Relaxed structures from a DFT study of the reaction SiH2* → SiH* + H* (decomposition of an adsorbed fragment; the group's H moves to a surface Si atom that is bonded to its site) bridging neighbouring atoms of two dimers in one row (Si and Si) on otherwise clean Si(001)-2×1, strained by −3.0% in its plane

They can include metastable forms and reference structures, such as a clean host or a free molecule. Learned potentials proposed many of the starting structures, and made any amorphous part.

A slab (H34Si113), relaxed in r2SCAN+rVV10 with the first 64 atoms held:
147
Lattice="14.9135 0 0 0 14.9135 0 0 0 25" pbc="T T F"
H 1.864 0.753 6
H 5.593 0.753 6
H 9.321 0.753 6
H 13.049 0.753 6
H 1.864 2.975 6
H 5.593 2.975 6
H 9.321 2.975 6
H 13.049 2.975 6
H 1.864 4.482 6
H 5.593 4.482 6
H 9.321 4.482 6
H 13.049 4.482 6
H 1.864 6.704 6
H 5.593 6.704 6
H 9.321 6.704 6
H 13.049 6.704 6
H 1.864 8.21 6
H 5.593 8.21 6
H 9.321 8.21 6
H 13.049 8.21 6
H 1.864 10.432 6
H 5.593 10.432 6
H 9.321 10.432 6
H 13.049 10.432 6
H 1.864 11.938 6
H 5.593 11.938 6
H 9.321 11.938 6
H 13.049 11.938 6
H 1.864 14.16 6
H 5.593 14.16 6
H 9.321 14.16 6
H 13.049 14.16 6
Si 1.864 1.864 6.993
Si 5.593 1.864 6.993
Si 9.321 1.864 6.993
Si 13.049 1.864 6.993
Si 1.864 5.593 6.993
Si 5.593 5.593 6.993
Si 9.321 5.593 6.993
Si 13.049 5.593 6.993
Si 1.864 9.321 6.993
Si 5.593 9.321 6.993
Si 9.321 9.321 6.993
Si 13.049 9.321 6.993
Si 1.864 13.049 6.993
Si 5.593 13.049 6.993
Si 9.321 13.049 6.993
Si 13.049 13.049 6.993
Si 0 1.864 8.38
Si 3.728 1.864 8.38
Si 7.457 1.864 8.38
Si 11.185 1.864 8.38
Si 0 5.593 8.38
Si 3.728 5.593 8.38
Si 7.457 5.593 8.38
Si 11.185 5.593 8.38
Si 0 9.321 8.38
Si 3.728 9.321 8.38
Si 7.457 9.321 8.38
Si 11.185 9.321 8.38
Si 0 13.049 8.38
Si 3.728 13.049 8.38
Si 7.457 13.049 8.38
Si 11.185 13.049 8.38
Si 3.76 0 9.773
Si 14.862 0.001 9.761
Si 3.79 3.73 9.774
Si 7.429 3.729 9.771
Si 11.219 3.734 9.78
Si 14.886 3.73 9.771
Si 3.753 7.449 9.76
Si 7.423 7.455 9.774
Si 11.23 7.453 9.76
Si 14.869 7.456 9.763
Si 3.769 11.193 9.753
Si 7.433 11.185 9.76
Si 11.241 11.188 9.767
Si 14.884 11.186 9.767
Si 7.403 14.912 9.777
Si 11.193 14.907 9.771
Si 1.847 0.002 11.061
Si 1.883 3.729 11.065
Si 9.319 3.739 11.096
Si 9.336 7.424 11.068
Si 1.854 7.455 11.064
Si 1.877 11.187 11.061
Si 9.337 11.177 11.061
Si 9.296 14.886 11.095
Si 13.028 0.001 11.222
Si 13.058 3.741 11.246
Si 5.574 7.43 11.227
Si 13.05 7.455 11.237
Si 5.596 11.214 11.209
Si 5.577 0.012 11.265
Si 5.617 3.735 11.262
Si 13.067 11.182 11.25
Si 1.863 1.863 12.428
Si 9.253 1.855 12.43
Si 1.864 5.592 12.431
Si 1.885 9.323 12.423
Si 9.477 9.3 12.385
Si 1.851 13.051 12.422
Si 9.299 5.598 12.488
Si 9.262 13.008 12.462
Si 5.537 9.329 12.578
Si 5.61 1.875 12.704
Si 13.064 1.862 12.65
Si 5.612 5.601 12.709
Si 13.039 5.598 12.682
Si 13.075 9.314 12.671
Si 5.581 13.048 12.685
Si 13.054 13.064 12.66
Si 7.569 9.328 13.693
Si 11.103 1.888 13.936
Si 11.09 13.026 13.944
Si 0.085 1.748 13.975
Si 7.558 1.887 14.023
Si 3.641 1.991 13.98
Si 3.643 5.473 13.977
Si 0.083 5.725 13.976
Si 11.104 5.743 14.007
Si 0.109 9.201 13.966
Si 11.146 9.212 13.987
Si 3.659 9.448 13.977
Si 3.624 12.94 13.969
Si 7.511 13.12 14.031
Si 0.08 13.177 13.979
Si 7.55 5.557 14.058
Si 2.732 0.012 14.722
Si 0.975 3.738 14.718
Si 10.109 3.804 14.743
Si 2.756 7.461 14.715
Si 0.989 11.191 14.711
Si 10.049 0.013 14.751
Si 8.379 7.513 15.084
Si 8.172 11.139 15.109
Si 10.55 11.126 15.175
Si 0.527 0.006 15.517
Si 7.866 0.039 15.491
Si 3.176 3.733 15.514
Si 7.923 3.714 15.497
Si 0.553 7.467 15.514
Si 10.729 7.49 15.537
Si 3.193 11.196 15.508
H 5.779 9.242 16.06
Si 7.279 9.262 16.167
H 11.051 11.167 16.578

A slab (H34Si113), relaxed in r2SCAN+rVV10 with the first 64 atoms held:
147
Lattice="14.9135 0 0 0 14.9135 0 0 0 25" pbc="T T F"
H 1.864 0.753 6
H 5.593 0.753 6
H 9.321 0.753 6
H 13.049 0.753 6
H 1.864 2.975 6
H 5.593 2.975 6
H 9.321 2.975 6
H 13.049 2.975 6
H 1.864 4.482 6
H 5.593 4.482 6
H 9.321 4.482 6
H 13.049 4.482 6
H 1.864 6.704 6
H 5.593 6.704 6
H 9.321 6.704 6
H 13.049 6.704 6
H 1.864 8.21 6
H 5.593 8.21 6
H 9.321 8.21 6
H 13.049 8.21 6
H 1.864 10.432 6
H 5.593 10.432 6
H 9.321 10.432 6
H 13.049 10.432 6
H 1.864 11.938 6
H 5.593 11.938 6
H 9.321 11.938 6
H 13.049 11.938 6
H 1.864 14.16 6
H 5.593 14.16 6
H 9.321 14.16 6
H 13.049 14.16 6
Si 1.864 1.864 6.993
Si 5.593 1.864 6.993
Si 9.321 1.864 6.993
Si 13.049 1.864 6.993
Si 1.864 5.593 6.993
Si 5.593 5.593 6.993
Si 9.321 5.593 6.993
Si 13.049 5.593 6.993
Si 1.864 9.321 6.993
Si 5.593 9.321 6.993
Si 9.321 9.321 6.993
Si 13.049 9.321 6.993
Si 1.864 13.049 6.993
Si 5.593 13.049 6.993
Si 9.321 13.049 6.993
Si 13.049 13.049 6.993
Si 0 1.864 8.38
Si 3.728 1.864 8.38
Si 7.457 1.864 8.38
Si 11.185 1.864 8.38
Si 0 5.593 8.38
Si 3.728 5.593 8.38
Si 7.457 5.593 8.38
Si 11.185 5.593 8.38
Si 0 9.321 8.38
Si 3.728 9.321 8.38
Si 7.457 9.321 8.38
Si 11.185 9.321 8.38
Si 0 13.049 8.38
Si 3.728 13.049 8.38
Si 7.457 13.049 8.38
Si 11.185 13.049 8.38
Si 3.757 0 9.772
Si 14.858 0.002 9.764
Si 3.791 3.731 9.774
Si 7.444 3.728 9.772
Si 11.232 3.733 9.784
Si 14.884 3.729 9.77
Si 3.739 7.451 9.757
Si 7.408 7.458 9.764
Si 11.221 7.452 9.763
Si 14.859 7.454 9.765
Si 3.773 11.193 9.755
Si 7.436 11.184 9.76
Si 11.243 11.188 9.767
Si 14.889 11.185 9.765
Si 7.405 14.911 9.777
Si 11.196 14.909 9.773
Si 1.846 0.005 11.063
Si 1.883 3.73 11.061
Si 9.331 3.735 11.102
Si 9.311 7.426 11.057
Si 1.844 7.456 11.068
Si 1.881 11.188 11.061
Si 9.338 11.175 11.063
Si 9.296 14.886 11.096
Si 13.026 0.01 11.234
Si 5.563 7.441 11.215
Si 13.041 7.446 11.244
Si 5.602 11.215 11.211
Si 13.074 11.179 11.245
Si 5.575 0.006 11.259
Si 5.629 3.735 11.253
Si 13.069 3.738 11.258
Si 9.326 1.849 12.444
Si 1.866 1.868 12.427
Si 1.861 5.59 12.431
Si 1.888 9.326 12.426
Si 9.484 9.294 12.383
Si 1.858 13.053 12.423
Si 9.354 5.604 12.474
Si 9.27 13.009 12.46
Si 5.542 9.33 12.583
Si 5.601 1.876 12.69
Si 13.047 1.863 12.678
Si 5.595 5.608 12.686
Si 13.024 5.595 12.699
Si 13.079 9.313 12.667
Si 5.589 13.05 12.689
Si 13.066 13.059 12.651
Si 7.58 9.341 13.694
Si 11.105 13.012 13.928
Si 0.089 1.752 13.976
Si 7.557 1.773 13.994
Si 3.642 1.993 13.981
Si 11.104 1.98 14
Si 3.641 5.474 13.975
Si 11.08 5.631 14.022
Si 0.08 5.717 13.977
Si 7.537 5.691 14.021
Si 0.11 9.199 13.97
Si 11.156 9.192 13.987
Si 3.663 9.449 13.98
Si 3.632 12.939 13.971
Si 7.523 13.134 14.033
Si 0.086 13.175 13.979
Si 2.738 0.01 14.724
Si 0.985 3.738 14.724
Si 2.755 7.463 14.716
Si 0.991 11.188 14.715
Si 10.15 0.029 14.751
Si 8.521 3.734 14.767
Si 8.473 7.551 15.106
Si 8.184 11.149 15.1
Si 10.561 11.115 15.166
Si 0.535 0.008 15.515
Si 7.95 0.011 15.529
Si 3.191 3.735 15.519
Si 10.72 3.78 15.467
Si 10.812 7.441 15.52
Si 0.555 7.46 15.513
Si 3.197 11.196 15.512
H 5.803 9.201 16.057
Si 7.302 9.265 16.167
H 11.06 11.166 16.569
